Relaxed structures: Fdd2 Ag2O3(010) on R-3c LaAlO3(01-12)

3 cells of Ag2O3(010) on 2 of LaAlO3(01-12), with [10-3] along [2-201]; the film is strained by +1.9% and −1.5% in the plane and −0.1% along its normal. The learned potential PET-MAD placed the film on the substrate, for up to three pairs of terminations. DFT then relaxed up to 6 Å on each side of the interface, with the rest of the substrate held and the rest of the film rigid, and the same atoms of each slab alone.

The interface (42 Ag, 20 Al, 20 La and 123 O atoms), relaxed in r2SCAN+rVV10:
205
Lattice="5.3394 5.3496 0 -5.3394 5.3496 0 0 0 56" pbc="T T F"
O -0.032 0.325 7.238
O -0.032 5.674 7.238
La -0.033 2.429 7.511
La -0.033 7.779 7.511
O -1.373 3.921 9.022
O 1.272 3.896 9.031
Al -0.04 5.266 9.031
O 1.272 9.245 9.031
O -1.373 9.271 9.022
Al -0.04 10.616 9.031
O -1.364 1.41 9.274
O 1.316 1.389 9.272
O 1.316 6.739 9.272
O -1.364 6.76 9.274
Al -2.706 2.71 9.355
Al 2.634 2.71 9.355
O -0.031 5.194 11.002
La -2.716 5.379 10.971
La 2.624 5.379 10.971
O -0.031 10.543 11.002
La -0.044 2.684 11.096
O -2.698 2.849 11.124
O 2.642 2.849 11.124
La -0.044 8.033 11.096
O 1.229 1.413 12.844
O -1.441 6.612 12.844
O 3.899 6.612 12.844
O 1.229 6.762 12.844
Al 2.639 2.675 12.95
Al -0.031 5.35 12.95
Al 5.309 5.35 12.95
Al 2.639 8.024 12.95
O -1.29 3.937 13.056
O -3.96 4.087 13.056
O 1.38 4.087 13.056
O -1.29 9.287 13.056
O -0.025 0.15 14.84
La -0.025 2.675 14.84
La -2.695 5.35 14.84
La 2.644 5.35 14.84
O -0.025 5.5 14.84
O -2.695 7.874 14.84
O 2.644 7.874 14.84
La -0.025 8.024 14.84
O 1.239 3.937 16.623
O -1.431 4.087 16.623
O 3.909 4.087 16.623
O 1.239 9.287 16.623
Al 2.649 2.675 16.729
Al -0.02 5.35 16.729
Al 5.319 5.35 16.729
Al 2.649 8.024 16.729
O -1.28 1.413 16.835
O -3.949 6.612 16.835
O 1.39 6.612 16.835
O -1.28 6.762 16.835
La -0.015 2.675 18.619
O -2.685 2.825 18.619
O 2.654 2.825 18.619
O -0.015 5.199 18.619
La -2.685 5.35 18.619
La 2.654 5.35 18.619
La -0.015 8.024 18.619
O -0.015 10.549 18.619
O 1.249 1.413 20.402
O -1.42 6.612 20.402
O 3.919 6.612 20.402
O 1.249 6.762 20.402
Al 2.655 2.678 20.489
Al -0.009 5.345 20.513
Al 5.323 5.351 20.521
Al 2.663 8.023 20.49
O -1.277 3.946 20.595
O -3.95 4.087 20.643
O 1.396 4.089 20.617
O -1.28 9.296 20.616
O 2.733 7.862 22.345
La -0.006 2.667 22.366
O -0.025 5.455 22.427
O -2.707 7.878 22.352
La -0.009 8.021 22.372
O -0.055 0.161 22.456
La -2.658 5.336 22.48
La 2.692 5.33 22.496
Al 2.604 2.644 24.138
Al 2.624 8.005 24.124
O 1.337 9.316 24.069
O 1.294 3.956 24.209
O -1.364 9.287 24.246
O -1.353 3.982 24.268
Al 0.052 5.383 24.331
O -1.374 6.715 24.335
O 1.29 6.782 24.311
Al -5.298 5.328 24.402
O -1.377 1.385 24.484
O 1.269 1.423 24.467
La -0.265 2.837 26.016
La -0.202 7.902 26.045
O 0.19 10.179 26.229
O 0.183 5.363 26.266
O -2.474 3.131 27.261
O -2.095 6.825 27.38
O 2.85 4.309 27.507
Ag -3.7 4.787 27.652
Ag 1.559 5.846 27.783
O 0.49 0.989 28.146
Ag 1.759 2.586 28.072
O 0.146 3.741 28.383
O 0.372 7.34 28.36
Ag -1.37 2.64 29.017
Ag 4.204 4.472 29.045
Ag -1.127 6.222 29.004
O -2.637 4.926 29.406
O 2.652 6.473 29.426
O -2.21 8.343 29.909
O 0.035 2.207 30.567
O 0.048 5.69 30.575
O 0.133 9.424 30.573
Ag -3.786 5.386 31.032
Ag 1.492 7.056 31.018
Ag 1.6 3.555 31.11
O -2.429 2.959 31.556
O -2.392 6.582 31.679
O 2.943 4.836 31.767
Ag -0.999 1.784 32.227
Ag -0.993 5.331 32.249
Ag -0.95 8.958 32.267
O 0.473 3.992 32.703
O -4.867 5.775 32.703
O 0.473 7.558 32.703
O -2.196 4.883 33.807
O 3.144 6.666 33.807
O -2.196 8.45 33.807
Ag 1.677 4.481 34.259
Ag -3.662 6.264 34.259
Ag 1.677 8.047 34.259
O 0.253 2.138 34.867
O 0.253 5.705 34.867
O 0.253 9.271 34.867
Ag -1.148 4.465 35.477
Ag 4.191 6.248 35.477
Ag -1.148 8.031 35.477
O -2.591 3.076 35.927
O 2.748 4.859 35.927
O -2.591 6.643 35.927
O 0.08 0.4 37.025
O 0.08 3.966 37.025
O 0.08 7.533 37.025
Ag 1.521 1.788 37.477
Ag 1.521 5.354 37.477
Ag 1.521 8.921 37.477
O 2.919 3.029 38.087
O -2.42 4.812 38.087
O 2.919 6.596 38.087
Ag -0.994 3.588 38.691
Ag 4.346 5.371 38.691
Ag -0.994 7.154 38.691
O 0.473 2.208 39.144
O 0.473 5.775 39.144
O 0.473 9.341 39.144
O -2.196 3.1 40.247
O 3.144 4.883 40.247
O -2.196 6.667 40.247
Ag 1.677 2.698 40.699
Ag -3.662 4.481 40.699
Ag 1.677 6.264 40.699
O 0.253 0.355 41.307
O 0.253 3.922 41.307
O 0.253 7.488 41.307
Ag -1.148 2.681 41.917
Ag 4.191 4.465 41.917
Ag -1.148 6.248 41.917
O 2.748 3.076 42.367
O -2.591 4.859 42.367
O 2.748 6.643 42.367
O 0.08 2.183 43.465
O 0.08 5.749 43.465
O 0.08 9.316 43.465
Ag 1.522 3.57 43.926
Ag -3.818 5.353 43.926
Ag 1.522 7.136 43.926
O -2.391 3.003 44.507
O 2.948 4.786 44.507
O -2.391 6.569 44.507
Ag -0.986 1.766 45.131
Ag -0.986 5.332 45.131
Ag -0.986 8.898 45.131
O 0.478 3.975 45.621
O -4.861 5.758 45.621
O 0.478 7.542 45.621
O -2.204 4.775 46.624
O 3.136 6.558 46.624
O -2.204 8.341 46.624
Ag 1.754 4.368 47.205
Ag -3.585 6.151 47.205
Ag 1.754 7.934 47.205
O 0.311 1.962 48.038
O 0.311 5.529 48.038
O 0.311 9.095 48.038
Ag -1.033 4.102 48.284
Ag 4.306 5.885 48.284
Ag -1.033 7.668 48.284
O -2.378 2.759 48.757
O 2.962 4.542 48.757
O -2.378 6.325 48.757

The strained slab of Fdd2 Ag2O3(010) alone (42 Ag and 63 O atoms), relaxed in r2SCAN+rVV10:
105
Lattice="5.3394 5.3496 0 -5.3394 5.3496 0 0 0 34.56" pbc="T T F"
O -2.397 2.763 6.624
O 2.942 4.546 6.624
O -2.397 6.329 6.624
Ag 1.605 2.318 7.112
Ag -3.734 4.101 7.112
Ag 1.605 5.884 7.112
O 0.246 3.704 7.396
O -5.094 5.487 7.396
O 0.246 7.271 7.396
Ag -1.198 2.517 8.159
Ag 4.141 4.3 8.159
Ag -1.198 6.083 8.159
O 2.771 2.939 8.764
O -2.568 4.722 8.764
O 2.771 6.505 8.764
O 0.061 2.136 9.744
O 0.062 5.702 9.744
O 0.062 9.269 9.744
Ag 1.53 3.469 10.256
Ag -3.81 5.252 10.256
Ag 1.53 7.035 10.256
O -2.417 2.918 10.868
O 2.923 4.701 10.868
O -2.417 6.484 10.868
Ag -0.99 1.706 11.429
Ag -0.989 5.273 11.429
Ag -0.989 8.839 11.429
O 0.465 3.916 11.897
O -4.874 5.699 11.897
O 0.465 7.483 11.897
O -2.203 4.808 13.001
O 3.136 6.591 13.001
O -2.203 8.374 13.001
Ag 1.67 4.405 13.452
Ag -3.669 6.189 13.452
Ag 1.67 7.972 13.452
O 0.246 2.063 14.061
O 0.246 5.629 14.061
O 0.246 9.196 14.061
Ag -1.155 4.389 14.67
Ag 4.184 6.172 14.67
Ag -1.155 7.955 14.67
O -2.598 3.001 15.121
O 2.741 4.784 15.121
O -2.598 6.567 15.121
O 0.072 0.324 16.218
O 0.072 3.891 16.218
O 0.072 7.457 16.218
Ag 1.514 1.713 16.67
Ag 1.514 5.279 16.67
Ag 1.514 8.845 16.67
O 2.912 2.954 17.28
O -2.427 4.737 17.28
O 2.912 6.52 17.28
Ag -1.001 3.512 17.885
Ag 4.338 5.296 17.885
Ag -1.001 7.079 17.885
O 0.465 2.133 18.337
O 0.465 5.699 18.337
O 0.465 9.266 18.337
O -2.203 3.025 19.441
O 3.136 4.808 19.441
O -2.203 6.591 19.441
Ag 1.67 2.622 19.892
Ag -3.669 4.405 19.892
Ag 1.67 6.189 19.892
O 0.246 0.28 20.501
O 0.246 3.846 20.501
O 0.246 7.413 20.501
Ag -1.155 2.606 21.11
Ag 4.184 4.389 21.11
Ag -1.155 6.172 21.11
O 2.741 3.001 21.561
O -2.598 4.784 21.561
O 2.741 6.567 21.561
O 0.072 2.108 22.658
O 0.072 5.674 22.658
O 0.072 9.24 22.658
Ag 1.514 3.494 23.119
Ag -3.825 5.278 23.119
Ag 1.514 7.061 23.119
O -2.399 2.927 23.701
O 2.941 4.711 23.701
O -2.399 6.494 23.701
Ag -0.993 1.69 24.325
Ag -0.993 5.257 24.325
Ag -0.993 8.823 24.325
O 0.471 3.9 24.815
O -4.869 5.683 24.815
O 0.471 7.466 24.815
O -2.211 4.699 25.817
O 3.129 6.483 25.817
O -2.211 8.266 25.817
Ag 1.747 4.292 26.399
Ag -3.592 6.075 26.399
Ag 1.747 7.859 26.399
O 0.304 1.887 27.232
O 0.304 5.453 27.232
O 0.304 9.02 27.232
Ag -1.041 4.026 27.477
Ag 4.299 5.81 27.477
Ag -1.041 7.593 27.477
O -2.385 2.684 27.951
O 2.954 4.467 27.951
O -2.385 6.25 27.951
